Relaxed crystal structures

HgZnSn2P4 (I-4), relaxed in r2SCAN:
{"group": "I-4", "cell": {"a": 5.776, "c": 11.493}, "sites": [["Zn", "2a", 0, 0, 0], ["Hg", "2c", 0, 0.5, 0.25], ["Sn", "2b", 0, 0, 0.5], ["Sn", "2d", 0, 0.5, 0.75], ["P", "8g", 0.2371, 0.2419, 0.8804]]}

CsZn2SnP3 (P42/mmc), relaxed in r2SCAN:
{"group": "P4_2/mmc", "cell": {"a": 6.985, "c": 7.009}, "sites": [["Cs", "2c", 0, 0.5, 0], ["Zn", "4k", 0.2697, 0.5, 0.5], ["Sn", "2e", 0, 0, 0.25], ["P", "4j", 0.2657, 0, 0], ["P", "2f", 0.5, 0.5, 0.25]]}

CsZn2SnP3 (Ama2), relaxed in r2SCAN:
{"group": "Ama2", "cell": {"a": 6.986, "b": 9.874, "c": 9.877}, "sites": [["Cs", "4b", 0.25, 0.2594, 0.75], ["Sn", "4b", 0.25, 0.8724, 0.869], ["Zn", "4b", 0.25, 0.1308, 0.1278], ["Zn", "4a", 0, 0, 0.5038], ["P", "4a", 0, 0, 0.01], ["P", "4b", 0.25, 0.874, 0.6154], ["P", "4b", 0.25, 0.6172, 0.8738]]}

CsZnIn2P3 (Ama2), relaxed in r2SCAN:
{"group": "Ama2", "cell": {"a": 7.165, "b": 10.127, "c": 10.14}, "sites": [["Cs", "4b", 0.25, 0.2416, 0.75], ["Zn", "4b", 0.25, 0.8788, 0.878], ["In", "4b", 0.25, 0.1221, 0.1219], ["In", "4a", 0, 0, 0.4995], ["P", "4a", 0, 0, 0.987], ["P", "4b", 0.25, 0.8776, 0.6357], ["P", "4b", 0.25, 0.6364, 0.8771]]}

RbZnIn2P3 (P42/mmc), relaxed in r2SCAN:
{"group": "P4_2/mmc", "cell": {"a": 7.15, "c": 7.143}, "sites": [["Rb", "2c", 0, 0.5, 0], ["In", "4k", 0.2387, 0.5, 0.5], ["Zn", "2e", 0, 0, 0.25], ["P", "4j", 0.233, 0, 0], ["P", "2f", 0.5, 0.5, 0.25]]}

CsZn2GeP3 (Ama2), relaxed in r2SCAN:
{"group": "Ama2", "cell": {"a": 6.808, "b": 9.604, "c": 9.645}, "sites": [["Cs", "4b", 0.25, 0.2569, 0.75], ["Ge", "4b", 0.25, 0.8752, 0.8679], ["Zn", "4b", 0.25, 0.1306, 0.1251], ["Zn", "4a", 0, 0, 0.5094], ["P", "4a", 0, 0, 0.9958], ["P", "4b", 0.25, 0.8768, 0.6277], ["P", "4b", 0.25, 0.6288, 0.8775]]}

KZnGa2P3 (Ama2), relaxed in r2SCAN:
{"group": "Ama2", "cell": {"a": 6.771, "b": 9.552, "c": 9.578}, "sites": [["K", "4b", 0.25, 0.2423, 0.75], ["Zn", "4b", 0.25, 0.8744, 0.8782], ["Ga", "4b", 0.25, 0.1208, 0.125], ["Ga", "4a", 0, 0, 0.4955], ["P", "4a", 0, 0, 1.0013], ["P", "4b", 0.25, 0.8745, 0.6232], ["P", "4b", 0.25, 0.6243, 0.8737]]}

KZnAl2P3 (Ama2), relaxed in r2SCAN:
{"group": "Ama2", "cell": {"a": 6.755, "b": 9.565, "c": 9.603}, "sites": [["K", "4b", 0.25, 0.237, 0.75], ["Zn", "4b", 0.25, 0.8745, 0.8763], ["Al", "4b", 0.25, 0.1211, 0.1228], ["Al", "4a", 0, 0, 0.4932], ["P", "4a", 0, 0, 0.0007], ["P", "4b", 0.25, 0.8737, 0.6197], ["P", "4b", 0.25, 0.6233, 0.8707]]}

ZnIn2SnP4 (P-42m), relaxed in r2SCAN:
{"group": "P-42m", "cell": {"a": 5.775, "c": 5.793}, "sites": [["Zn", "1a", 0, 0, 0], ["Sn", "1d", 0.5, 0.5, 0], ["In", "2f", 0.5, 0, 0.5], ["P", "4n", 0.2394, 0.2394, 0.2375]]}

ZnIn3SnP5 (C222), relaxed in r2SCAN:
{"group": "C222", "cell": {"a": 29.087, "b": 5.801, "c": 5.801}, "sites": [["In", "2b", 0, 0.5, 0], ["In", "2d", 0, 0, 0.5], ["Zn", "4e", 0.0993, 0, 0], ["Sn", "4f", 0.401, 0, 0.5], ["In", "4e", 0.3019, 0, 0], ["In", "4f", 0.1985, 0, 0.5], ["P", "8l", 0.052, 0.2395, 0.2394], ["P", "8l", 0.1462, 0.2399, 0.7595], ["P", "4k", 0.25, 0.25, 0.2486]]}

RbZnIn2P3 (Ama2), relaxed in r2SCAN:
{"group": "Ama2", "cell": {"a": 7.139, "b": 10.098, "c": 10.106}, "sites": [["Rb", "4b", 0.25, 0.2324, 0.75], ["Zn", "4b", 0.25, 0.8785, 0.8769], ["In", "4b", 0.25, 0.1217, 0.1209], ["In", "4a", 0, 0, 0.4974], ["P", "4a", 0, 0, 0.9851], ["P", "4b", 0.25, 0.8776, 0.6344], ["P", "4b", 0.25, 0.6369, 0.8759]]}
